Relaxed surfaces of In (I-43d)

Miller indices refer to the conventional cell with roughly a = 6.7 Å. A slab's termination, or an adsorbate's site, needn't be the most stable one. Unless it was free, the lattice is the bulk crystal's, which may come from another functional.

A (211) slab (In30), relaxed in r2SCAN+rVV10 with the first 10 atoms held:
30
Lattice="5.8587 0 0 0 9.5672 0 0 0 26.423" pbc="T T F"
In 1.465 5.98 10.967
In 4.394 8.371 10.967
In 0.488 0.598 12.694
In 3.418 4.186 12.694
In 5.37 6.577 13.384
In 2.441 7.773 13.384
In 3.418 1.196 13.729
In 0.488 3.588 13.729
In 2.441 5.382 15.455
In 5.37 8.969 15.455
In 3.13 0.361 7.505
In 0.2 4.423 7.505
In 0.193 1.277 7.734
In 3.122 3.507 7.734
In 2.421 6.695 7.979
In 5.351 7.656 7.979
In 4.457 5.271 10.081
In 1.528 9.08 10.081
In 3.934 1.939 10.437
In 1.004 2.845 10.437
In 2.336 2.35 16.345
In 5.265 2.434 16.345
In 5.346 5.598 16.32
In 2.417 8.753 16.32
In 3.386 6.696 18.532
In 0.457 7.654 18.532
In 4.13 0.352 18.721
In 1.201 4.431 18.721
In 1.22 1.304 19.12
In 4.149 3.48 19.12

A (110) slab (In18), relaxed in r2SCAN+rVV10 with the first 6 atoms held:
18
Lattice="5.8587 0 0 -1.9529 5.5236 0 0 0 27.4949" pbc="T T F"
In 1.465 1.036 11.954
In 1.465 4.143 12.552
In 4.394 3.107 13.15
In 5.37 0.345 14.345
In 2.441 1.381 14.943
In 0.488 3.797 15.541
In 3.125 4.765 7.478
In 4.847 2.254 7.716
In 2.151 0.304 8.259
In 1.507 3.051 9.508
In -1.424 4.1 10.344
In 4.358 0.956 10.633
In 3.382 3.717 16.862
In -0.447 1.338 17.151
In 2.484 0.289 17.987
In 1.175 3.066 19.236
In 3.871 5.016 19.779
In 4.101 2.003 20.017

A (321) slab (In36), relaxed in r2SCAN+rVV10 with the first 15 atoms held:
36
Lattice="5.8587 0 0 -1.9529 14.6142 0 0 0 24.9622" pbc="T T F"
In 2.441 11.874 10.56
In 3.418 0.261 10.786
In 4.394 3.915 10.786
In 0.488 1.435 11.012
In 1.465 7.438 11.464
In 1.465 4.306 11.916
In 4.394 6.655 12.368
In 3.418 9.656 12.594
In -1.465 13.309 12.594
In 0.488 10.83 12.82
In 3.418 2.218 13.272
In 1.465 13.701 13.724
In 0.488 1.435 14.176
In -0.488 4.436 14.402
In 0.488 8.09 14.402
In 0.407 10.741 7.417
In 3.377 11.647 7.528
In 1.076 13.914 7.579
In -0.31 3.268 7.998
In 0.063 0.172 8.174
In 2.655 2.313 8.499
In 2.474 8.88 8.939
In 1.824 5.434 8.994
In 4.705 6.491 9.079
In -0.463 12.526 9.927
In -0.532 9.38 10.104
In 2.384 5.634 14.465
In -1.562 11.82 15.302
In 3.523 8.695 15.513
In 1.358 10.915 15.84
In 2.727 2.667 16.23
In 2.247 14.047 16.631
In -0.659 14.392 16.774
In 4.205 6.102 16.932
In -0.29 2.424 17.171
In 1.186 5.157 17.332

A (211) slab (In60), relaxed in r2SCAN+rVV10 with the first 24 atoms held:
60
Lattice="5.8587 0 0 0 19.1344 0 0 0 28.1491" pbc="T T F"
In 0.488 0.598 12.694
In 3.418 4.186 12.694
In 0.488 10.165 12.694
In 3.418 13.753 12.694
In 5.37 6.577 13.384
In 2.441 7.773 13.384
In 5.37 16.145 13.384
In 2.441 17.341 13.384
In 3.418 1.196 13.729
In 0.488 3.588 13.729
In 3.418 10.763 13.729
In 0.488 13.155 13.729
In 2.441 5.382 15.455
In 5.37 8.969 15.455
In 2.441 14.949 15.455
In 5.37 18.536 15.455
In 1.465 1.794 16.146
In 4.394 2.99 16.146
In 1.465 11.361 16.146
In 4.394 12.557 16.146
In 5.37 5.98 16.491
In 2.441 8.371 16.491
In 5.37 15.547 16.491
In 2.441 17.939 16.491
In 0.235 4.72 7.518
In 5.32 7.917 7.844
In 3.621 0.383 7.912
In 2.179 15.666 7.906
In 0.623 1.556 7.957
In 3.161 3.594 7.984
In 2.494 6.845 7.971
In 5.382 11.11 7.955
In 2.455 12.504 7.964
In 5.196 16.885 7.983
In 1.524 9.254 9.851
In 4.384 14.598 9.91
In 1.439 18.472 9.987
In 4.56 5.351 10.152
In 1.058 3.068 10.646
In 3.747 11.382 10.646
In 0.793 12.488 10.609
In 4.017 1.881 10.663
In 1.567 6.152 10.881
In 4.42 8.373 10.892
In 4.348 17.835 10.905
In 1.414 15.51 10.976
In 1.732 4.128 18.2
In 3.98 0.981 18.362
In 4.856 9.467 18.445
In 1.992 15.084 18.487
In 0.004 17.728 18.674
In 0.421 12.386 18.849
In 3.247 6.665 18.986
In 3.351 12.202 19.072
In 4.728 3.828 19.349
In 1.101 1.381 19.481
In 0.288 6.702 19.587
In 1.884 9.496 19.556
In 4.832 15.034 19.712
In 2.853 17.713 19.909

A (321) slab (In36), relaxed in r2SCAN+rVV10 with the first 14 atoms held:
36
Lattice="5.8587 0 0 -1.9529 14.6142 0 0 0 24.7362" pbc="T T F"
In 2.441 11.874 10.334
In 5.37 3.262 10.786
In 5.37 0.13 11.238
In 2.441 2.479 11.69
In 1.465 5.48 11.916
In 2.441 9.134 11.916
In 4.394 6.655 12.142
In -0.488 12.657 12.594
In -0.488 9.525 13.046
In 2.441 11.874 13.498
In 3.418 0.261 13.724
In 4.394 3.915 13.724
In 0.488 1.435 13.95
In 1.465 7.438 14.402
In 1.883 14.058 7.53
In 1.396 10.935 7.585
In -1.165 12.817 7.898
In 0.299 1.413 8.341
In 3.154 2.489 8.506
In 1.008 4.915 8.632
In 3.178 8.692 8.881
In 3.882 5.63 9.264
In 0.35 7.801 9.822
In -0.52 10.729 10.117
In 0.469 14.361 10.253
In 1.476 4.212 14.726
In 4.298 6.764 15.193
In -1.245 13.15 15.523
In 3.687 9.824 15.702
In 0.821 10.862 15.934
In 3.024 2.037 16.362
In 1.83 13.7 16.687
In 4.927 4.368 16.987
In 0.186 1.261 17.097
In 0.238 8.188 17.201
In 2.016 5.686 17.315

A (210) slab (In42), relaxed in r2SCAN+rVV10 with the first 16 atoms held:
42
Lattice="6.765 0 0 0 15.1271 0 0 0 24.1726" pbc="T T F"
In 5.919 1.513 10.574
In 5.074 7.185 10.574
In 0.846 9.076 10.574
In 5.074 10.967 10.574
In 0 13.614 10.952
In 3.383 0 11.708
In 1.691 2.647 12.086
In 4.228 4.538 12.086
In 1.691 6.429 12.086
In 2.537 12.102 12.086
In 3.383 9.076 12.464
In 0 10.589 13.221
In 0.846 0 13.599
In 5.074 1.891 13.599
In 5.919 7.564 13.599
In 5.074 13.236 13.599
In 6.268 13.415 7.313
In 5.876 10.453 7.508
In 0.055 2.736 7.73
In 4.424 0.905 7.777
In 4.957 5.141 7.947
In 6.699 7.615 7.867
In 1.497 0.132 8.634
In 3.369 9.157 8.716
In 2.36 6.271 9.028
In 1.527 11.679 9.025
In 2.858 3.122 9.256
In 3.938 13.405 9.252
In 0.072 4.545 10.316
In 0.072 4.531 13.856
In 2.858 5.955 14.917
In 3.938 10.798 14.92
In 2.36 2.806 15.145
In 1.527 12.524 15.147
In 1.497 8.944 15.539
In 3.369 15.046 15.456
In 4.957 3.935 16.226
In 6.699 1.461 16.306
In 0.055 6.341 16.442
In 4.424 8.171 16.396
In 5.876 13.75 16.665
In 6.268 10.788 16.86

A (431) slab (In48), relaxed in r2SCAN+rVV10 with the first 19 atoms held:
48
Lattice="5.8587 0 0 1.9529 19.9157 0 0 0 25.9489" pbc="T T F"
In 5.37 8.809 10.984
In 0.488 0.67 11.15
In 4.394 3.16 11.15
In 2.441 11.107 11.648
In 1.465 6.607 12.145
In 1.465 14.075 12.145
In 1.465 3.447 12.311
In 4.394 15.224 12.477
In 2.441 17.714 12.477
In 4.394 5.745 12.974
In 3.418 1.245 13.472
In 3.418 8.713 13.472
In 5.37 18.001 13.638
In 6.347 9.862 13.804
In 4.394 12.352 13.804
In 0.488 0.383 14.301
In 5.37 3.351 14.799
In 7.323 15.799 14.799
In 1.465 12.639 14.965
In 4.553 19.553 7.392
In 6.255 17.079 7.579
In 5.539 0.188 8.113
In 4.961 3.306 8.121
In 2.09 2.314 8.754
In 1.995 11.731 8.756
In 6.213 14.351 8.902
In 1.539 5.185 9.434
In 3.036 17.572 9.355
In 3.32 14.561 9.625
In 4.472 6.042 9.792
In 2.431 8.542 9.808
In 3.397 0.037 10.572
In 5.234 11.952 10.705
In 5.96 16.986 10.657
In 6.322 7.049 14.935
In 2.406 4.611 15.029
In 4.415 15.127 15.639
In 2.877 10.065 16.178
In 3.25 18.04 16.189
In 2.943 1.096 16.488
In 3.68 7.145 16.69
In 4.841 12.386 16.852
In 6.123 17.873 16.896
In 5.926 9.414 17.11
In 5.784 0.626 17.455
In 1.166 3.361 17.663
In 4.113 4.206 17.692
In 0.903 6.458 17.933

A (431) slab (In72), relaxed in r2SCAN+rVV10 with the first 19 atoms held:
72
Lattice="5.8587 0 0 1.9529 19.9157 0 0 0 31.2559" pbc="T T F"
In 5.37 18.001 13.638
In 6.347 9.862 13.804
In 4.394 12.352 13.804
In 0.488 0.383 14.301
In 5.37 3.351 14.799
In 7.323 15.799 14.799
In 1.465 12.639 14.965
In 2.441 4.5 15.13
In 6.347 6.99 15.13
In 4.394 14.937 15.628
In 3.418 10.437 16.125
In 3.418 17.905 16.125
In 3.418 7.277 16.291
In 2.441 1.628 16.457
In 6.347 19.054 16.457
In 6.347 9.575 16.955
In 5.37 5.075 17.452
In 5.37 12.543 17.452
In 5.37 1.915 17.618
In 4.33 19.755 7.33
In 5.774 17.138 7.973
In 5.331 0.083 8.088
In 5.286 3.187 8.474
In 6.435 14.276 8.654
In 2.027 11.512 8.875
In 2.364 2.347 9.092
In 2.924 17.503 9.326
In 1.7 5.325 9.42
In 3.448 14.497 9.602
In 4.634 6.099 9.806
In 2.492 8.552 9.842
In 5.075 11.943 10.372
In 5.218 19.573 10.627
In 5.406 8.981 10.846
In 6.067 16.586 10.95
In 0.348 0.76 11.037
In 4.288 3.227 11.401
In 2.429 11.17 11.862
In 6.935 13.898 12.029
In 1.384 3.557 12.212
In 1.326 6.726 12.2
In 2.54 17.903 12.416
In 3.915 15.129 12.591
In 4.298 5.828 12.977
In 3.464 8.728 13.41
In 3.394 1.196 13.477
In 2.453 14.025 17.854
In 6.252 16.319 17.91
In 2.406 4.225 18.316
In 3.431 19.674 18.68
In 2.317 11.209 18.82
In 1.383 7.212 18.871
In 4.22 8.751 19.148
In 3.417 16.672 19.153
In 6.393 19.07 19.603
In 4.309 5.881 20.135
In 5.302 14.236 20.103
In 3.103 1.874 20.241
In 5.963 3.139 20.33
In 5.611 11.249 20.627
In 2.438 13.6 21.168
In 7.018 16.524 21.356
In 6.459 8.389 21.643
In 2.917 19.457 21.736
In 1.62 5.504 21.81
In 2.779 10.663 21.799
In 4.03 16.185 22.358
In 3.66 7.825 22.613
In 5.714 18.915 22.768
In 4.895 1.761 23.023
In 1.931 2.626 23.035
In 4.61 4.858 23.087

A (431) slab (In48), relaxed in r2SCAN+rVV10 with the first 19 atoms held:
48
Lattice="5.8587 0 0 1.9529 19.9157 0 0 0 25.2856" pbc="T T F"
In 6.347 7.277 10.653
In 5.37 2.777 11.15
In 5.37 10.245 11.15
In 7.323 19.533 11.316
In 2.441 11.394 11.482
In 6.347 13.884 11.482
In 2.441 1.915 11.979
In 1.465 4.883 12.477
In 3.418 17.331 12.477
In 3.418 14.171 12.643
In 4.394 6.032 12.809
In 2.441 8.522 12.809
In 6.347 16.469 13.306
In 5.37 11.969 13.804
In 5.37 19.437 13.804
In 5.37 8.809 13.97
In 0.488 0.67 14.135
In 4.394 3.16 14.135
In 2.441 11.107 14.633
In 6.062 15.794 7.323
In 3.519 17.609 7.598
In 6.537 18.834 7.936
In 0.508 1.218 8.609
In 1.875 13.636 8.616
In 1.448 10.578 8.699
In 3.363 2.205 8.758
In 4.673 12.474 9.101
In 1.138 4.529 9.198
In 3.994 5.278 9.829
In 3.298 8.32 9.766
In 4.084 15.541 9.862
In 7.063 16.651 10.205
In 4.414 19.182 10.225
In 1.332 6.575 15.001
In 1.476 3.368 15.214
In 1.593 14.162 15.287
In 2.578 17.666 15.392
In 4.638 15.447 15.697
In 4.197 5.835 15.878
In 3.011 1.05 16.558
In 3.087 8.759 16.581
In 6.017 10.352 16.64
In 4.136 12.689 16.64
In 5.732 18.055 16.762
In 0.197 0.233 17.347
In 4.853 3.313 17.381
In 5.932 7.545 17.723
In 1.751 4.896 17.847

A (332) slab (In48), relaxed in r2SCAN+rVV10 with the first 20 atoms held:
48
Lattice="9.5672 0 0 0 11.2186 0 0 0 24.9771" pbc="T T F"
In 6.577 4.334 10.235
In 2.99 9.944 10.235
In 4.186 2.295 10.595
In 5.382 7.904 10.595
In 1.196 2.805 11.497
In 8.371 8.414 11.497
In 7.773 1.785 11.677
In 1.794 7.394 11.677
In 8.969 5.354 12.038
In 0.598 10.964 12.038
In 3.588 0.255 12.939
In 5.98 5.864 12.939
In 2.99 4.844 13.12
In 6.577 10.454 13.12
In 5.382 2.805 13.48
In 4.186 8.414 13.48
In 8.371 3.315 14.382
In 1.196 8.924 14.382
In 1.794 2.295 14.562
In 7.773 7.904 14.562
In 5.414 5.362 7.353
In 4.153 10.972 7.353
In 2.981 3.574 7.684
In 6.586 9.183 7.684
In 5.823 2.229 7.777
In 3.744 7.838 7.777
In 1.806 1.071 8.734
In 8.634 2.413 8.672
In 7.761 6.68 8.734
In 0.934 8.022 8.672
In 0.65 4.933 9.111
In 8.918 10.542 9.111
In 3.581 5.432 10.131
In 5.986 11.041 10.131
In 8.807 0.251 14.857
In 0.76 5.861 14.857
In 5.406 0.555 15.704
In 4.161 6.164 15.704
In 7.017 5.384 16.311
In 2.55 10.993 16.311
In 4.145 3.247 16.583
In 5.422 8.857 16.583
In 7.235 2.47 17.123
In 2.332 8.079 17.123
In 1.132 3.774 17.262
In 8.436 9.383 17.262
In 0.16 0.887 17.774
In 9.408 6.497 17.774
